Relaxed structures from a DFT study of one Ru atom on free-standing monolayer 1H-MoS2 with Nb in place of one Mo

They can include metastable forms and reference structures, such as a clean host or a free molecule. Learned potentials proposed many of the starting structures, and made any amorphous part.

A slab (Mo26NbRuS54, net moment 1 μB), relaxed in r2SCAN+rVV10:
82
Lattice="14.2758 8.2421 0 -14.2758 8.2421 0 0 0 17" pbc="T T F"
S 3.171 1.833 6.287
S 0.003 1.87 6.28
S -7.926 4.577 6.274
S -4.76 4.58 6.279
S -1.588 4.598 6.295
S 1.591 4.593 6.282
S 4.754 4.582 6.279
S 7.922 4.575 6.273
S -9.509 7.324 6.273
S -6.345 7.322 6.273
S -3.176 7.336 6.276
S 0.003 7.336 6.28
S 3.174 7.331 6.277
S 6.343 7.325 6.276
S 9.504 7.318 6.281
S -7.936 10.072 6.273
S -4.767 10.073 6.271
S -1.589 10.074 6.274
S 1.588 10.077 6.272
S 4.764 10.071 6.271
S 7.932 10.071 6.281
S 11.101 10.068 6.305
S -3.183 12.811 6.275
S -0.004 12.82 6.278
S 3.182 12.812 6.269
S -1.627 15.543 6.261
S 1.622 15.545 6.257
Mo 4.761 2.749 7.834
Mo -4.771 2.756 7.846
Mo -1.59 2.768 7.834
Mo -9.511 5.49 7.829
Mo -6.346 5.495 7.836
Mo -3.189 5.514 7.841
Mo 0.015 5.514 7.846
Mo 3.175 5.506 7.841
Mo 6.341 5.494 7.833
Mo -11.084 8.238 7.836
Mo -7.927 8.239 7.83
Mo -4.765 8.247 7.83
Mo -1.588 8.249 7.835
Mo 4.76 8.244 7.832
Mo 7.923 8.237 7.838
Mo 11.084 8.22 7.849
Mo 1.591 8.252 7.833
Mo -6.351 10.986 7.829
Mo -3.182 10.983 7.83
Mo -0.001 10.988 7.83
Mo 3.18 10.986 7.828
Mo 6.343 10.988 7.832
Mo -4.77 13.725 7.834
Mo -1.6 13.716 7.838
Mo 1.599 13.716 7.83
Nb 0 16.46 7.841
Mo 1.605 2.776 7.851
S 0.041 1.835 9.425
S -4.766 4.588 9.398
S -1.595 4.641 9.403
S 1.598 4.601 9.405
S 4.761 4.58 9.392
S -9.505 7.32 9.39
S -6.347 7.329 9.389
S -3.182 7.35 9.392
S 3.176 7.339 9.392
S 6.338 7.323 9.392
S 9.493 7.304 9.397
S 0.007 7.352 9.394
S -11.086 10.07 9.392
S -7.931 10.07 9.388
S -4.768 10.074 9.388
S -1.589 10.079 9.388
S 1.59 10.082 9.387
S 4.76 10.073 9.389
S 7.915 10.071 9.394
S 11.067 10.053 9.405
S -6.355 12.812 9.39
S -3.186 12.804 9.392
S 0.003 12.814 9.385
S 3.183 12.81 9.387
S 6.343 12.82 9.389
S -1.622 15.532 9.419
S 1.631 15.531 9.411
Ru -1.602 2.78 10.743

A slab (Mo26NbRuS54, net moment 1 μB), relaxed in r2SCAN+rVV10:
82
Lattice="14.2758 8.2421 0 -14.2758 8.2421 0 0 0 17" pbc="T T F"
S -0.002 1.86 6.271
S -4.76 4.556 6.283
S -1.593 4.572 6.283
S 1.59 4.572 6.283
S 4.757 4.556 6.283
S -9.503 7.3 6.284
S -6.341 7.301 6.279
S -3.174 7.31 6.278
S -0.002 7.308 6.281
S 3.171 7.31 6.278
S 6.338 7.301 6.279
S 9.5 7.3 6.284
S -4.765 10.048 6.279
S 4.762 10.048 6.279
S -11.1 10.053 6.288
S -7.933 10.051 6.283
S -1.588 10.052 6.283
S 1.584 10.052 6.283
S 7.93 10.051 6.283
S 11.097 10.053 6.288
S -6.35 12.797 6.281
S -3.185 12.786 6.284
S -0.002 12.794 6.288
S 3.182 12.786 6.284
S 6.347 12.797 6.281
S -1.632 15.52 6.271
S 1.629 15.52 6.271
Mo -1.609 2.748 7.847
Mo 1.606 2.748 7.847
Mo -6.344 5.472 7.838
Mo -3.178 5.485 7.838
Mo -0.002 5.482 7.841
Mo 3.175 5.484 7.838
Mo 6.341 5.472 7.838
Mo -11.074 8.226 7.847
Mo -7.92 8.217 7.839
Mo -4.76 8.22 7.836
Mo -1.589 8.222 7.838
Mo 1.585 8.222 7.838
Mo 4.757 8.22 7.836
Mo 7.917 8.217 7.839
Mo 11.071 8.226 7.847
Mo -9.515 10.969 7.844
Mo -6.348 10.965 7.838
Mo -3.183 10.957 7.839
Mo -0.002 10.963 7.844
Mo 3.179 10.957 7.839
Mo 6.345 10.965 7.838
Mo 9.512 10.969 7.844
Mo -4.769 13.709 7.842
Mo -1.598 13.685 7.848
Mo 1.595 13.685 7.848
Mo 4.766 13.709 7.842
Nb -0.002 16.462 7.811
S -0.002 1.884 9.421
S -4.761 4.562 9.396
S -1.598 4.582 9.399
S 1.595 4.582 9.399
S 4.758 4.561 9.396
S -9.491 7.3 9.399
S -6.339 7.301 9.396
S -3.175 7.312 9.395
S -0.002 7.311 9.396
S 3.172 7.312 9.395
S 6.336 7.301 9.396
S 9.488 7.3 9.399
S -7.927 10.05 9.396
S -4.766 10.046 9.396
S -1.591 10.047 9.396
S 1.588 10.047 9.396
S 4.763 10.046 9.396
S 7.924 10.05 9.396
S -11.097 10.056 9.401
S 11.093 10.056 9.401
S -6.353 12.795 9.396
S -3.191 12.777 9.399
S -0.002 12.789 9.401
S 3.188 12.777 9.399
S 6.35 12.795 9.396
S -1.651 15.509 9.422
S 1.648 15.509 9.422
Ru -0.002 16.466 10.729

A slab (Mo26NbRuS54, net moment 1 μB), relaxed in r2SCAN+rVV10:
82
Lattice="14.2758 8.2421 0 -14.2758 8.2421 0 0 0 17" pbc="T T F"
S -3.174 1.834 6.44
S 3.167 1.835 6.442
S -4.765 4.58 6.407
S -1.589 4.57 6.422
S 1.585 4.572 6.423
S 4.761 4.58 6.407
S 7.943 4.585 6.423
S -9.505 7.317 6.436
S -6.337 7.328 6.406
S -3.173 7.324 6.404
S -0.002 7.32 6.41
S 3.169 7.325 6.405
S 6.332 7.329 6.406
S 9.499 7.321 6.433
S -7.924 10.078 6.413
S -4.747 10.085 6.422
S -1.596 10.074 6.432
S 1.591 10.075 6.434
S 4.743 10.086 6.425
S 7.919 10.078 6.415
S 6.33 12.826 6.425
S 0.001 1.833 6.474
S -3.143 12.837 6.489
S 3.144 12.838 6.498
S -1.607 15.547 6.525
S 1.598 15.534 6.536
S 0.005 12.837 6.552
Mo -4.774 2.76 7.974
Mo -1.601 2.768 8.007
Mo 1.597 2.772 8.009
Mo 4.77 2.759 7.973
Mo -9.501 5.494 8.011
Mo -6.343 5.499 7.967
Mo -3.179 5.499 7.965
Mo -0.002 5.497 7.974
Mo 3.175 5.5 7.966
Mo 6.34 5.499 7.966
Mo 9.503 5.496 8.006
Mo -7.907 8.244 7.972
Mo -4.754 8.241 7.966
Mo -1.593 8.227 7.97
Mo 1.589 8.228 7.971
Mo 4.75 8.241 7.967
Mo 7.902 8.244 7.973
Mo -11.039 8.265 8.012
Mo 11.027 8.268 8.015
Mo -0.005 10.925 8.009
Mo -6.342 10.992 7.974
Mo -3.179 10.98 8.006
Mo 3.177 10.979 8.01
Mo 6.34 10.991 7.977
Nb -0.006 0.015 8.113
Mo -1.602 13.72 8.103
Mo 1.602 13.712 8.12
S -7.906 4.573 9.542
S -4.764 4.59 9.525
S -1.598 4.609 9.538
S 1.594 4.611 9.54
S 4.762 4.589 9.524
S 7.907 4.575 9.538
S -6.328 7.326 9.525
S -3.179 7.319 9.525
S -0.003 7.318 9.527
S 3.175 7.319 9.526
S 6.323 7.324 9.526
S -7.921 10.079 9.528
S -4.774 10.059 9.539
S 4.771 10.057 9.541
S 7.918 10.078 9.53
S -3.212 1.874 9.552
S -0.004 1.93 9.617
S 3.208 1.875 9.552
S -9.448 7.336 9.556
S 9.444 7.333 9.557
S -1.609 10.019 9.553
S 1.601 10.019 9.554
S -3.221 12.793 9.596
S 3.229 12.785 9.603
S -12.482 7.414 9.705
S 12.52 7.397 9.651
S 0.004 12.629 9.659
Ru 0.018 14.642 10.596

A slab (Mo26NbRuS54, net moment 3 μB), relaxed in r2SCAN+rVV10:
82
Lattice="14.2758 8.2421 0 -14.2758 8.2421 0 0 0 17" pbc="T T F"
S 3.164 1.836 6.278
S -0.009 1.881 6.256
S -7.934 4.58 6.273
S -4.765 4.583 6.273
S -1.599 4.594 6.273
S 1.578 4.599 6.269
S 4.743 4.585 6.272
S 7.91 4.583 6.279
S -12.658 7.311 6.261
S -9.513 7.329 6.274
S -6.35 7.327 6.27
S -3.18 7.335 6.274
S -0.012 7.339 6.275
S 3.16 7.339 6.271
S 6.328 7.332 6.276
S 9.491 7.33 6.281
S 12.643 7.316 6.279
S -7.941 10.077 6.274
S -4.776 10.073 6.276
S -1.597 10.079 6.28
S 1.576 10.082 6.282
S 4.749 10.08 6.276
S 7.92 10.075 6.278
S 11.091 10.078 6.286
S -3.199 12.816 6.295
S -0.005 12.828 6.305
S 3.175 12.821 6.281
Nb 0.01 0.018 7.84
Mo -4.772 2.756 7.833
Mo -1.603 2.773 7.835
Mo 1.587 2.776 7.829
Mo 4.749 2.754 7.829
Mo -9.512 5.497 7.834
Mo -6.35 5.498 7.829
Mo -3.182 5.506 7.83
Mo -0.01 5.509 7.83
Mo 3.161 5.51 7.828
Mo 6.323 5.5 7.832
Mo 9.482 5.504 7.845
Mo -11.089 8.247 7.837
Mo -7.931 8.244 7.83
Mo -4.77 8.241 7.831
Mo -1.597 8.248 7.837
Mo 1.577 8.249 7.833
Mo 4.745 8.25 7.832
Mo 7.908 8.245 7.84
Mo -6.361 10.991 7.834
Mo -3.192 10.972 7.842
Mo -0.013 10.982 7.847
Mo 3.17 10.992 7.838
Mo 6.336 10.993 7.833
Mo -1.613 13.73 7.834
Mo 1.604 13.738 7.849
Mo 11.058 8.25 7.85
S 3.166 1.844 9.384
S -3.189 1.855 9.391
S -0.001 1.896 9.41
S -7.93 4.581 9.389
S -4.767 4.587 9.387
S -1.598 4.599 9.39
S 1.58 4.601 9.387
S 4.739 4.585 9.386
S 7.894 4.579 9.393
S -12.651 7.32 9.418
S -9.506 7.33 9.391
S -6.351 7.325 9.388
S -3.185 7.33 9.39
S -0.009 7.332 9.39
S 3.161 7.334 9.389
S 6.32 7.33 9.391
S 9.481 7.332 9.404
S 12.655 7.367 9.425
S -7.945 10.076 9.387
S -4.785 10.06 9.392
S -1.601 10.069 9.399
S 1.586 10.068 9.395
S 4.754 10.077 9.392
S 7.917 10.082 9.391
S -3.234 12.79 9.403
S 0.025 12.808 9.406
S 3.193 12.818 9.396
Ru -1.62 13.713 10.744

A slab (Mo26NbRuS54, net moment 3 μB), relaxed in r2SCAN+rVV10:
82
Lattice="14.2758 8.2421 0 -14.2758 8.2421 0 0 0 17" pbc="T T F"
S 3.117 1.815 6.944
S -0.031 1.925 6.93
S -3.204 2.066 6.886
S 4.717 4.547 6.936
S -7.9 4.595 6.935
S 1.568 4.602 6.938
S 7.804 4.555 6.916
S -4.762 4.69 6.937
S -1.587 4.687 6.938
S -9.541 7.324 6.941
S -6.383 7.344 6.937
S 3.237 7.266 6.935
S 6.359 7.315 6.936
S -3.16 7.414 6.945
S 0.016 7.374 6.946
S 12.558 7.562 6.874
S 1.843 9.923 6.854
S -4.914 10.027 6.882
S 4.875 10.041 6.932
S -8.014 10.057 6.935
S 7.96 10.116 6.94
S 0.261 12.634 6.882
S -3.396 12.772 6.9
S 3.28 12.769 6.944
S 1.572 15.507 6.941
S 9.5 7.403 6.983
S -1.541 10.215 7.015
Nb -0.048 0.057 8.499
Mo 4.699 2.726 8.501
Mo 1.564 2.784 8.501
Mo -4.766 2.873 8.501
Mo -1.622 2.877 8.5
Mo 9.325 5.443 8.499
Mo -9.474 5.49 8.5
Mo -6.354 5.542 8.501
Mo 3.17 5.468 8.501
Mo 6.286 5.48 8.5
Mo -3.171 5.594 8.501
Mo 0.006 5.554 8.501
Mo -11.134 8.224 8.5
Mo -7.972 8.243 8.501
Mo 1.685 8.185 8.5
Mo 4.808 8.214 8.501
Mo -4.807 8.258 8.5
Mo -1.564 8.308 8.5
Mo 7.91 8.281 8.5
Mo 11.056 8.604 8.5
Mo 0.446 10.781 8.499
Mo -3.455 10.892 8.499
Mo 3.316 10.912 8.5
Mo -6.448 10.97 8.5
Mo 6.402 11.01 8.501
Mo -1.423 12.392 8.497
Mo 1.705 13.669 8.499
Ru -2.431 14.38 8.497
S 9.5 7.403 10.016
S -1.542 10.216 9.983
S 3.117 1.814 10.057
S -0.031 1.924 10.07
S -3.204 2.064 10.115
S 4.717 4.547 10.065
S -7.9 4.595 10.067
S 1.568 4.602 10.063
S 7.805 4.556 10.083
S -4.762 4.689 10.065
S -1.587 4.686 10.064
S -9.542 7.323 10.06
S -6.383 7.345 10.064
S 3.237 7.266 10.066
S 6.359 7.315 10.065
S -3.16 7.415 10.056
S 0.015 7.375 10.055
S 12.558 7.559 10.123
S 1.842 9.924 10.146
S -4.913 10.028 10.118
S 4.875 10.041 10.069
S -8.014 10.057 10.066
S 7.96 10.115 10.061
S 0.259 12.636 10.114
S -3.394 12.773 10.096
S 3.278 12.77 10.055
S 1.572 15.506 10.057

A slab (Mo26NbRuS54, net moment 3 μB), relaxed in r2SCAN+rVV10:
82
Lattice="14.2758 8.2421 0 -14.2758 8.2421 0 0 0 17" pbc="T T F"
S -12.515 7.225 6.676
S 3.197 1.868 6.863
S 0.03 2.072 6.853
S 4.785 4.592 6.856
S 1.621 4.674 6.868
S -9.508 7.319 6.909
S -6.354 7.261 6.921
S -3.187 7.295 6.907
S 0.012 7.356 6.871
S 3.209 7.39 6.859
S 6.364 7.354 6.907
S -7.93 10.031 6.872
S -4.796 10.009 6.859
S -1.585 10.043 6.856
S 1.623 10.093 6.872
S 4.81 10.113 6.921
S -3.238 12.742 6.868
S -6.366 12.795 6.871
S -0.02 12.78 6.863
S 3.182 12.816 6.909
S -1.78 15.421 6.853
S -4.734 4.503 6.997
S -7.913 4.568 6.955
S -1.591 4.613 6.954
S 9.485 7.313 6.954
S 8.009 10.09 6.997
S -3.058 1.765 7.138
Nb -14.25 8.227 7.974
Mo 1.684 2.873 8.447
Mo 6.345 5.49 8.433
Mo 3.219 5.565 8.406
Mo -1.582 8.243 8.433
Mo -11.129 8.29 8.414
Mo 1.607 8.273 8.425
Mo -3.21 10.913 8.406
Mo -9.494 10.994 8.419
Mo -6.362 10.955 8.425
Mo 0.007 10.967 8.419
Mo -1.646 13.588 8.447
Mo 1.531 13.734 8.414
Mo -9.53 5.502 8.48
Mo -6.335 5.468 8.519
Mo -3.167 5.513 8.51
Mo 0.023 5.569 8.457
Mo -7.935 8.223 8.462
Mo -4.779 8.214 8.453
Mo 7.917 8.228 8.51
Mo 4.772 8.273 8.453
Mo 3.186 11.002 8.462
Mo 6.372 10.993 8.519
Mo -4.812 13.679 8.457
Mo -4.691 2.708 8.591
Mo -1.468 2.909 8.627
Mo 11.022 8.058 8.627
S -12.928 7.463 9.893
S 3.206 1.864 9.981
S 4.767 4.588 9.975
S 1.685 4.722 9.984
S -6.356 7.322 10.037
S 6.31 7.306 10.021
S -9.573 7.355 10.002
S -3.172 7.366 10.022
S 0.026 7.389 9.999
S 3.188 7.367 9.989
S -4.787 10.039 9.989
S -7.936 10.066 9.996
S -1.59 10.061 9.975
S 1.589 10.081 9.996
S 4.757 10.085 10.037
S -3.248 12.664 9.984
S -6.387 12.766 9.999
S -0.012 12.775 9.981
S 3.119 12.854 10.002
Ru -0.82 0.473 10.058
S -7.95 4.589 10.064
S -4.734 4.575 10.097
S -1.559 4.755 10.097
S 9.378 7.214 10.097
S 7.946 10.054 10.096
S -2.997 1.729 10.187
S 0.196 2.442 10.324
S -2.017 15.092 10.324

A slab (Mo26NbRuS54, net moment 3 μB), relaxed in r2SCAN+rVV10:
82
Lattice="14.2758 8.2421 0 -14.2758 8.2421 0 0 0 17" pbc="T T F"
S -12.342 7.157 6.821
S -9.235 7.179 6.848
S -0.09 2.043 6.913
S 4.683 4.53 6.946
S 7.835 4.526 6.937
S -4.74 4.566 6.937
S -1.631 4.706 6.917
S 1.544 4.732 6.883
S 9.29 7.235 6.886
S -6.244 7.297 6.933
S 6.238 7.276 6.935
S 12.401 7.274 6.904
S -3.159 7.381 6.934
S -0.027 7.41 6.933
S 3.126 7.358 6.937
S -7.959 10.035 6.946
S 4.754 10.043 6.934
S 7.903 10.024 6.938
S -4.783 10.083 6.938
S -1.599 10.136 6.942
S 1.564 10.114 6.941
S 6.432 12.736 6.932
S -3.253 12.812 6.948
S -11.193 9.972 7.016
S 11.026 10.046 6.984
S 3.261 12.754 6.952
S 0.001 12.899 6.965
Mo -1.648 2.943 8.5
Mo 1.532 3.029 8.5
Mo 6.257 5.448 8.5
Mo -6.291 5.463 8.5
Mo 3.124 5.537 8.5
Mo 9.388 5.455 8.5
Mo -3.189 5.556 8.5
Mo -0.035 5.598 8.5
Mo -10.66 7.975 8.5
Mo 10.77 8.089 8.5
Mo -7.81 8.179 8.5
Mo 4.705 8.231 8.5
Mo 7.81 8.184 8.5
Mo -4.725 8.261 8.5
Mo -1.595 8.309 8.5
Mo 1.555 8.29 8.5
Ru 13.275 8.635 8.501
Nb -13.04 8.678 8.5
Mo -9.563 10.94 8.5
Mo 6.352 10.93 8.5
Mo -6.39 10.957 8.5
Mo -3.212 11.002 8.5
Mo -0.013 11.049 8.5
Mo 3.192 10.957 8.5
Mo 9.467 10.979 8.5
Mo -1.68 13.739 8.5
Mo 1.696 13.689 8.5
Mo 4.9 13.653 8.5
S -11.193 9.972 9.983
S 11.026 10.046 10.016
S 3.261 12.754 10.048
S 0.001 12.899 10.035
S -0.089 2.044 10.088
S 4.683 4.53 10.053
S 7.835 4.526 10.063
S -4.74 4.566 10.063
S -1.631 4.706 10.084
S 1.545 4.732 10.116
S 9.29 7.235 10.114
S -6.244 7.297 10.066
S 6.238 7.276 10.064
S 12.401 7.274 10.097
S -3.159 7.381 10.066
S -0.027 7.41 10.067
S 3.127 7.358 10.063
S -7.959 10.035 10.053
S 4.754 10.042 10.066
S 7.903 10.024 10.062
S -4.783 10.083 10.062
S -1.599 10.136 10.059
S 1.564 10.113 10.058
S 6.432 12.736 10.068
S -3.254 12.812 10.052
S -12.342 7.157 10.179
S -9.235 7.179 10.151

A slab (Mo26NbRuS54, net moment 1 μB), relaxed in r2SCAN+rVV10:
82
Lattice="14.2758 8.2421 0 -14.2758 8.2421 0 0 0 17" pbc="T T F"
S -4.755 4.582 6.432
S 1.589 4.592 6.433
S 4.766 4.581 6.415
S 7.941 4.583 6.426
S -9.525 7.327 6.422
S -6.348 7.322 6.404
S -3.17 7.305 6.423
S -0.003 7.307 6.423
S 3.179 7.33 6.406
S 6.361 7.327 6.425
S -11.101 10.068 6.439
S -7.929 10.072 6.408
S -4.763 10.06 6.406
S -1.589 10.06 6.413
S 1.585 10.065 6.408
S 4.757 10.071 6.405
S 7.928 10.063 6.434
S -3.188 12.809 6.437
S 0.004 12.818 6.442
S 3.165 12.819 6.423
S 6.339 12.819 6.411
S -0.01 1.855 6.523
S -1.589 4.54 6.488
S 9.544 7.337 6.498
S 12.653 7.327 6.536
S 1.585 15.56 6.473
S 11.113 10.055 6.551
Mo -4.814 2.778 8.009
Mo 1.645 2.795 8.014
Mo -6.356 5.502 7.97
Mo -3.179 5.499 8.006
Mo 0.006 5.5 8.005
Mo 3.186 5.513 7.973
Mo 6.347 5.493 7.978
Mo -11.08 8.238 8.007
Mo -7.926 8.239 7.966
Mo -4.763 8.232 7.966
Mo -1.587 8.233 7.975
Mo 1.59 8.238 7.967
Mo 4.76 8.244 7.967
Mo 7.918 8.237 8.01
Mo -9.501 10.991 7.974
Mo -6.344 10.98 7.968
Mo -3.184 10.962 7.973
Mo 0.002 10.968 7.973
Mo 3.174 10.979 7.967
Mo 6.329 10.988 7.971
Mo -4.769 13.718 8.011
Mo -1.6 13.664 8.012
Mo 1.6 13.709 8.009
Mo 4.76 13.731 7.974
Mo -1.595 2.763 8.102
Nb -14.261 8.234 8.112
Mo 11.072 8.235 8.12
S 4.767 4.582 9.53
S -9.487 7.316 9.538
S -6.35 7.33 9.525
S -3.179 7.341 9.539
S 0.006 7.343 9.538
S 3.18 7.34 9.526
S 6.322 7.318 9.541
S -7.92 10.067 9.525
S -4.769 10.053 9.526
S -1.589 10.056 9.528
S 1.592 10.06 9.525
S 4.75 10.069 9.526
S -6.364 12.797 9.542
S 3.194 12.792 9.54
S 6.337 12.821 9.527
S 0.144 1.938 9.65
S -4.796 4.62 9.553
S -1.588 4.629 9.595
S 1.627 4.633 9.556
S 9.456 7.29 9.603
S -11.049 10.081 9.552
S 7.875 10.082 9.554
S -3.201 12.751 9.557
S 0.018 12.763 9.552
S 1.672 15.516 9.617
S 10.933 10.16 9.658
S -1.615 15.339 9.706
Ru 12.67 9.143 10.596

A slab (Mo26NbRuS54, net moment 3 μB), relaxed in r2SCAN+rVV10:
82
Lattice="14.2758 8.2421 0 -14.2758 8.2421 0 0 0 17" pbc="T T F"
S -3.16 1.841 6.304
S 3.181 1.839 6.279
S 0.011 1.885 6.262
S -7.917 4.58 6.274
S -4.747 4.585 6.28
S -1.576 4.6 6.281
S 1.6 4.598 6.276
S 4.766 4.585 6.275
S -12.642 7.312 6.257
S -9.495 7.327 6.269
S -6.33 7.328 6.271
S -3.162 7.334 6.276
S 0.009 7.341 6.273
S 3.179 7.338 6.271
S 6.344 7.328 6.276
S 9.508 7.324 6.295
S -7.924 10.074 6.273
S -4.752 10.075 6.277
S -1.582 10.082 6.278
S 1.595 10.084 6.273
S 4.771 10.08 6.273
S 7.939 10.079 6.278
S -6.344 12.818 6.28
S -3.174 12.815 6.282
S 0.007 12.826 6.286
S 3.188 12.82 6.272
S -1.61 15.552 6.28
Nb 0.029 0.017 7.841
Mo -4.764 2.759 7.845
Mo -1.568 2.781 7.849
Mo 1.607 2.775 7.838
Mo 4.769 2.752 7.831
Mo -9.501 5.496 7.829
Mo -6.335 5.501 7.832
Mo -3.163 5.51 7.837
Mo 0.014 5.516 7.834
Mo 3.183 5.511 7.831
Mo 6.347 5.497 7.835
Mo -11.069 8.245 7.831
Mo -7.914 8.241 7.828
Mo -4.75 8.244 7.832
Mo 11.092 8.241 7.834
Mo -1.577 8.252 7.833
Mo 1.596 8.255 7.829
Mo 4.761 8.25 7.83
Mo 7.914 8.252 7.841
Mo -6.342 10.985 7.833
Mo -3.171 10.987 7.84
Mo 0.01 10.992 7.834
Mo 3.187 10.993 7.83
Mo 6.353 10.995 7.836
Mo -4.76 13.72 7.846
Mo -1.592 13.712 7.85
Mo 1.609 13.727 7.836
S -3.163 1.878 9.405
S 0.022 1.886 9.419
S -7.921 4.586 9.389
S -4.754 4.599 9.393
S -1.57 4.617 9.396
S 1.604 4.604 9.392
S 4.762 4.583 9.389
S -12.626 7.311 9.41
S -9.492 7.327 9.387
S -6.334 7.33 9.389
S -3.163 7.339 9.392
S 0.012 7.345 9.389
S 3.177 7.339 9.388
S 6.329 7.327 9.393
S 9.469 7.308 9.403
S -11.087 10.079 9.386
S -7.926 10.071 9.387
S -4.758 10.069 9.392
S -1.577 10.076 9.392
S 1.599 10.081 9.388
S 4.765 10.079 9.389
S 7.928 10.082 9.398
S -6.355 12.806 9.394
S -3.177 12.806 9.404
S 0.021 12.813 9.391
S 3.193 12.818 9.39
S -1.561 15.536 9.424
Ru 11.076 8.244 10.743

A slab (Mo26NbRuS54, net moment 1 μB), relaxed in r2SCAN+rVV10:
82
Lattice="14.2758 8.2421 0 -14.2758 8.2421 0 0 0 17" pbc="T T F"
S -1.582 4.869 6.841
S -12.438 7.18 6.819
S 9.268 7.177 6.84
S -7.887 4.553 6.944
S -4.738 4.603 6.949
S 1.58 4.608 6.944
S 4.718 4.557 6.941
S -9.422 7.287 6.933
S -6.313 7.325 6.936
S 3.143 7.333 6.935
S 6.247 7.283 6.932
S -3.185 7.432 6.932
S 0.016 7.429 6.934
S -7.945 10.043 6.937
S 4.775 10.046 6.936
S 7.92 10.043 6.949
S -11.088 10.054 6.947
S -4.78 10.095 6.935
S -1.588 10.119 6.941
S 1.605 10.1 6.937
S -6.426 12.755 6.934
S -3.201 12.811 6.944
S 0.024 12.816 6.947
S 3.253 12.757 6.933
S -3.195 1.844 6.97
S 0.006 1.875 6.978
S -1.621 15.54 6.978
Ru -1.628 0.94 8.501
Mo -4.793 2.767 8.501
Mo 1.635 2.783 8.5
Mo -1.591 3.287 8.501
Mo -9.459 5.46 8.5
Mo -6.315 5.503 8.5
Mo 3.149 5.51 8.5
Mo 6.284 5.459 8.5
Mo -3.162 5.632 8.501
Mo 0.008 5.623 8.501
Nb -13.85 7.996 8.5
Mo 10.634 7.976 8.5
Mo -10.982 8.193 8.5
Mo -7.886 8.219 8.5
Mo 4.716 8.224 8.5
Mo 7.818 8.164 8.5
Mo -4.765 8.288 8.5
Mo -1.586 8.312 8.5
Mo 1.593 8.291 8.5
Mo -9.523 10.965 8.5
Mo -6.384 10.958 8.5
Mo -3.198 11.002 8.5
Mo 0.018 11.005 8.5
Mo 3.214 10.961 8.5
Mo 6.352 10.959 8.5
Mo -4.866 13.665 8.5
Mo -1.593 13.675 8.5
Mo 1.689 13.655 8.5
S -3.195 1.844 10.031
S 0.006 1.875 10.023
S -1.621 15.54 10.022
S -7.887 4.553 10.057
S -4.738 4.603 10.052
S 1.58 4.608 10.057
S 4.718 4.557 10.059
S -9.422 7.287 10.067
S -6.314 7.325 10.065
S 3.143 7.333 10.065
S 6.247 7.283 10.068
S -3.185 7.432 10.069
S 0.016 7.429 10.067
S -7.945 10.043 10.064
S 4.775 10.046 10.065
S 7.92 10.043 10.052
S -11.088 10.054 10.053
S -4.78 10.095 10.065
S -1.588 10.119 10.059
S 1.605 10.1 10.064
S -6.426 12.755 10.066
S -3.201 12.811 10.056
S 0.025 12.816 10.053
S 3.253 12.757 10.067
S -1.582 4.869 10.161
S -12.438 7.18 10.181
S 9.268 7.177 10.16

A slab (Mo26NbRuS54, net moment 3 μB), relaxed in r2SCAN+rVV10:
82
Lattice="14.2758 8.2421 0 -14.2758 8.2421 0 0 0 17" pbc="T T F"
S 12.649 7.696 6.689
S 0.321 12.658 6.769
S -3.469 12.655 6.857
S -3.207 1.909 7.038
S 0.016 1.925 7.037
S -1.595 4.611 7.046
S -12.641 7.319 7.044
S -3.188 7.325 7.05
S -0.003 7.317 7.041
S 3.182 7.309 7.046
S 6.324 7.318 7.048
S 9.47 7.335 7.044
S -1.602 10.048 7.037
S 1.635 10.012 7.023
S 4.778 10.059 7.041
S 7.917 10.084 7.041
S 3.259 12.802 7.037
S 3.173 1.835 7.066
S -7.911 4.579 7.054
S -4.768 4.606 7.052
S 1.588 4.597 7.058
S 4.735 4.567 7.062
S 7.856 4.563 7.057
S -9.502 7.332 7.061
S -6.359 7.322 7.063
S -4.807 10.024 7.064
S -7.952 10.064 7.067
Mo -1.567 13.778 7.319
Mo 0.036 10.938 8.547
Nb -0.014 0.042 8.59
Mo 4.747 2.744 8.627
Mo -4.782 2.778 8.601
Mo -1.604 2.795 8.602
Mo 1.597 2.78 8.618
Mo -9.485 5.491 8.613
Mo -6.345 5.499 8.62
Mo -3.178 5.51 8.613
Mo -0.006 5.506 8.611
Mo 3.166 5.499 8.619
Mo 6.309 5.491 8.616
Mo 9.441 5.493 8.596
Mo -11.086 8.244 8.619
Mo -7.933 8.238 8.627
Mo -4.776 8.223 8.621
Mo -1.591 8.236 8.595
Mo 1.598 8.219 8.596
Mo 4.756 8.238 8.607
Mo 7.906 8.249 8.597
Mo 11.061 8.302 8.563
Mo -3.21 10.949 8.594
Mo -6.376 10.977 8.623
Mo 3.201 10.969 8.592
Mo 6.346 10.988 8.607
Mo 1.666 13.701 8.574
Ru -1.59 13.761 9.529
S -3.207 1.869 10.14
S 9.499 7.343 10.128
S 1.598 10.042 10.134
S -1.579 10.076 10.12
S 3.162 1.83 10.179
S 0 1.898 10.176
S -4.761 4.591 10.173
S -1.595 4.601 10.172
S 1.58 4.6 10.178
S 4.738 4.577 10.182
S 7.882 4.58 10.17
S -9.513 7.319 10.181
S -6.352 7.319 10.186
S -3.169 7.332 10.171
S -0.004 7.334 10.16
S 3.173 7.328 10.17
S 6.334 7.33 10.167
S -4.779 10.048 10.169
S -7.947 10.067 10.187
S 4.764 10.066 10.164
S 7.923 10.076 10.161
S 0.211 12.679 10.204
S 3.221 12.802 10.155
S 6.357 12.812 10.176
S 1.604 15.54 10.158
S 12.622 7.596 10.311
S -3.401 12.707 10.296
